Relaxed surfaces of Y4TeO5 (P-3m1)

Miller indices refer to the conventional cell with roughly a = 3.8 Å, c = 12.8 Å. A slab's termination, or an adsorbate's site, needn't be the most stable one. Unless it was free, the lattice is the bulk crystal's, which may come from another functional.

A (01-12) slab (20 O, 4 Te and 16 Y atoms), relaxed in r2SCAN:
40
Lattice="3.7875 0 0 0 14.5123 0 0 0 26.2181" pbc="T T F"
O 1.894 10.328 7.854
Te 0 5.78 8.124
O 0 2.162 8.183
Y 0 11.242 8.566
Y 1.894 3.177 8.661
Y 1.894 8.282 8.691
O 1.894 13.157 9.077
Y 0 0.288 9.345
O 0 9.205 9.502
O 1.894 1.291 9.939
O 0 11.697 10.721
O 1.894 3.842 10.832
Y 1.894 12.702 11.391
Y 0 4.812 11.506
Te 1.894 7.245 11.539
Y 0 9.694 11.726
O 0 14.493 11.723
Y 1.894 1.827 12.034
O 1.894 10.671 12.474
O 0 2.815 12.623
O 1.894 13.18 13.595
O 0 5.324 13.744
Y 0 14.168 14.184
O 1.894 1.503 14.495
Y 1.894 6.301 14.492
Te 0 8.75 14.679
Y 1.894 11.183 14.712
Y 0 3.293 14.827
O 0 12.153 15.386
O 1.894 4.298 15.497
O 0 0.192 16.279
O 1.894 6.79 16.716
Y 1.894 1.195 16.873
O 0 2.838 17.141
Y 0 7.713 17.527
Y 0 12.818 17.557
Y 1.894 4.753 17.652
O 1.894 13.833 18.035
Te 1.894 10.215 18.094
O 0 5.668 18.364

A (01-11) slab (40 O, 8 Te and 32 Y atoms), relaxed in r2SCAN:
80
Lattice="7.5751 0 0 -1.8938 13.354 0 0 0 28.0185" pbc="T T F"
O 1.964 3.737 8.158
O 5.603 3.73 8.153
O 0.002 0.406 8.341
Te 1.877 7.29 8.498
Y 3.787 4.832 8.568
Te 5.699 7.249 8.602
Y 1.691 1.64 8.831
Y 5.88 1.635 8.824
Y -0.004 4.686 8.761
O 3.731 11.658 9.348
O 3.786 1.284 9.411
O 0.056 11.654 9.367
O -0.006 2.695 9.637
Y 3.769 9.505 9.741
Y 0.018 9.502 9.763
Y 5.681 12.405 10.136
Y 1.896 12.432 10.199
O 5.672 10.175 10.692
O 3.783 4.538 10.755
O 1.904 10.178 10.767
O 0.005 4.832 11.026
O 1.68 0.922 11.124
O 5.886 0.923 11.129
Y 3.792 2.346 11.653
Y -0.003 2.483 11.782
Y 1.929 5.464 11.837
Y 5.65 5.48 11.827
Te 3.78 7.839 12.308
Te 0.008 7.863 12.32
O 5.68 12.364 12.43
O 1.891 12.505 12.41
O 1.971 3.342 12.508
O 5.604 3.357 12.503
Y 5.683 10.22 12.961
Y 1.889 10.259 12.993
Y 3.843 13.247 13.282
Y -0.059 13.253 13.278
O 0.003 11.043 13.904
O 3.782 11.029 13.9
O -0.007 1.597 14.047
O 3.795 1.626 13.972
O 1.891 5.533 14.115
O 5.687 5.548 14.118
Y 1.953 3.324 14.741
Y 5.626 3.33 14.736
Y 0.005 6.318 15.025
Y 3.786 6.357 15.057
O -0.077 13.234 15.511
O 3.864 13.219 15.515
O 0.002 4.071 15.608
O 3.789 4.212 15.589
Te 1.885 8.714 15.698
Te 5.689 8.738 15.71
Y 3.791 0.739 16.237
Y -0.036 11.112 16.181
Y 3.819 11.097 16.192
Y -0.004 0.877 16.366
O 2.108 2.301 16.894
O 5.477 2.3 16.89
O 1.889 11.745 16.993
O -0.01 6.399 17.251
O 3.797 6.402 17.326
O 5.686 12.038 17.264
Y -0.002 4.145 17.82
Y 3.788 4.172 17.882
Y 1.876 7.074 18.256
Y 5.7 7.072 18.278
O 3.794 0.527 18.382
O 0.001 1.939 18.608
O 1.838 4.923 18.652
O 5.738 4.919 18.67
Y 2.097 1.583 19.187
Y 5.483 1.588 19.194
Y 1.897 11.89 19.258
Te 3.77 9.327 19.417
Te 0.017 9.287 19.521
Y 5.682 11.745 19.451
O 3.786 2.816 19.677
O -0.07 12.84 19.86
O 3.866 12.847 19.866

A (10-10) slab (40 O, 8 Te and 32 Y atoms), relaxed in r2SCAN:
80
Lattice="7.5751 0 0 0 12.9449 0 0 0 28.4205" pbc="T T F"
Te 3.788 8.028 6.484
O 0 0.193 8.339
Y 2.045 9.003 8.665
Y 5.53 9.003 8.665
O 1.929 3.386 8.978
O 5.647 3.386 8.978
O 2.008 11.145 8.959
O 5.567 11.145 8.959
Y 1.694 1.21 9.137
Y 5.882 1.21 9.137
O 0 9.209 9.576
Y 3.788 4.228 9.656
O 3.788 0.979 9.769
Y 0 11.471 9.841
Y 0 4.117 9.856
O 3.788 9.277 9.948
Y 3.788 11.598 10.084
O 0 2 10.233
Te 1.899 6.482 10.55
Te 5.676 6.482 10.55
O 1.732 0.01 11.288
O 5.844 0.01 11.288
O 3.788 3.607 11.792
Y 0 8.568 11.902
O 0 10.756 11.973
Y 3.788 1.332 12.149
O 0 3.8 12.127
Y 3.788 8.634 12.061
O 3.788 10.95 12.189
Y 0 1.387 12.293
Y 1.929 4.284 13.068
Y 5.646 4.284 13.068
O 1.866 9.121 13.088
O 5.709 9.121 13.088
Y 1.789 11.436 13.078
Y 5.786 11.436 13.078
O 1.956 2.077 13.202
O 5.619 2.077 13.202
O 0 12.821 14.148
Te 0 6.491 14.196
Te 3.788 6.454 14.224
O 3.788 0.124 14.272
O 1.832 10.867 15.218
O 5.743 10.867 15.218
Y 1.998 1.509 15.342
Y 5.577 1.509 15.342
O 1.921 3.824 15.333
O 5.654 3.824 15.333
Y 1.859 8.661 15.352
Y 5.716 8.661 15.352
Y 3.788 11.558 16.127
O 0 1.995 16.231
O 3.788 9.145 16.294
Y 0 11.613 16.271
O 3.788 2.189 16.447
Y 0 4.311 16.36
Y 3.788 4.377 16.518
O 0 9.338 16.628
O 2.056 12.935 17.132
O 5.519 12.935 17.132
Te 1.888 6.463 17.87
Te 5.687 6.463 17.87
O 3.788 10.945 18.187
Y 0 1.346 18.337
O 0 3.668 18.472
Y 3.788 1.474 18.58
Y 3.788 8.828 18.564
O 0 11.966 18.651
O 3.788 3.736 18.845
Y 0 8.717 18.764
Y 2.094 11.735 19.284
Y 5.481 11.735 19.284
O 1.859 9.559 19.442
O 5.716 9.559 19.442
O 1.779 1.8 19.461
O 5.796 1.8 19.461
Y 1.743 3.942 19.755
Y 5.832 3.942 19.755
O 3.788 12.752 20.081
Te 0 4.917 21.936

A (01-13) slab (40 O, 8 Te and 32 Y atoms), relaxed in r2SCAN with the first 30 atoms held:
80
Lattice="7.5751 0 0 -1.8938 16.2605 0 0 0 25.8372" pbc="T T F"
O 0 15.372 11.051
O 3.788 15.372 11.051
Y 0 0.214 11.586
Y 3.788 0.214 11.586
O 1.894 1.985 11.613
O 5.681 1.985 11.613
Y 0 3.756 11.64
Y 3.788 3.756 11.64
O 1.894 4.859 12.175
O 5.681 4.859 12.175
Y 0 13.548 12.437
Y 3.788 13.548 12.437
O 1.894 7.555 12.873
O 5.681 7.555 12.873
Te 1.894 11.108 12.919
Te 5.681 11.108 12.919
O 1.894 14.661 12.965
O 5.681 14.661 12.965
Y 0 8.667 13.4
Y 3.788 8.667 13.4
O 0 1.096 13.662
O 3.788 1.096 13.662
Y 1.894 2.199 14.197
Y 5.681 2.199 14.197
O 0 3.97 14.224
O 3.788 3.97 14.224
Y 1.894 5.741 14.251
Y 5.681 5.741 14.251
O 0 6.844 14.787
O 3.788 6.844 14.787
Te 1.898 6.705 7.285
O 1.893 3.227 7.77
O 5.683 3.594 7.803
Y 0.107 4.437 8.14
Y 3.682 4.43 8.143
O 1.942 13.37 8.589
O 5.729 13.394 8.602
Y 0.069 14.421 9.063
Y 3.839 14.473 9.065
O 3.767 0.126 9.175
O 7.49 0.16 9.172
Y 1.891 1.684 9.241
Y 5.69 1.82 9.215
O 0.012 2.849 9.684
O 3.772 2.836 9.685
Te -0.009 9.074 9.943
Te 3.83 9.071 9.922
Y 1.936 11.56 9.851
Y 5.709 11.579 9.86
O 3.841 5.548 10.175
O -0.048 5.552 10.175
O 0.045 12.636 10.43
O 3.819 12.645 10.429
Y 1.897 6.671 10.603
Y 5.685 6.673 10.796
Y 1.89 15.543 15.041
Y 5.678 15.544 15.234
O -0.045 9.58 15.407
O 3.756 9.57 15.408
O 1.942 0.403 15.663
O 5.628 0.407 15.663
Te 0.009 13.142 15.894
Te 3.745 13.144 15.915
Y 1.866 10.636 15.977
Y 5.639 10.655 15.986
O 1.882 3.106 16.153
O 5.696 3.119 16.152
Y 3.779 4.135 16.622
Y 0.003 4.271 16.596
O 1.979 5.795 16.665
O 5.702 5.829 16.663
Y 3.736 7.742 16.772
Y -0.069 7.795 16.774
O 1.846 8.821 17.235
O 5.633 8.846 17.249
Y 1.786 1.519 17.697
Y 5.787 1.525 17.694
O 3.786 2.361 18.034
O 0.001 2.728 18.067
Te 5.677 15.51 18.552
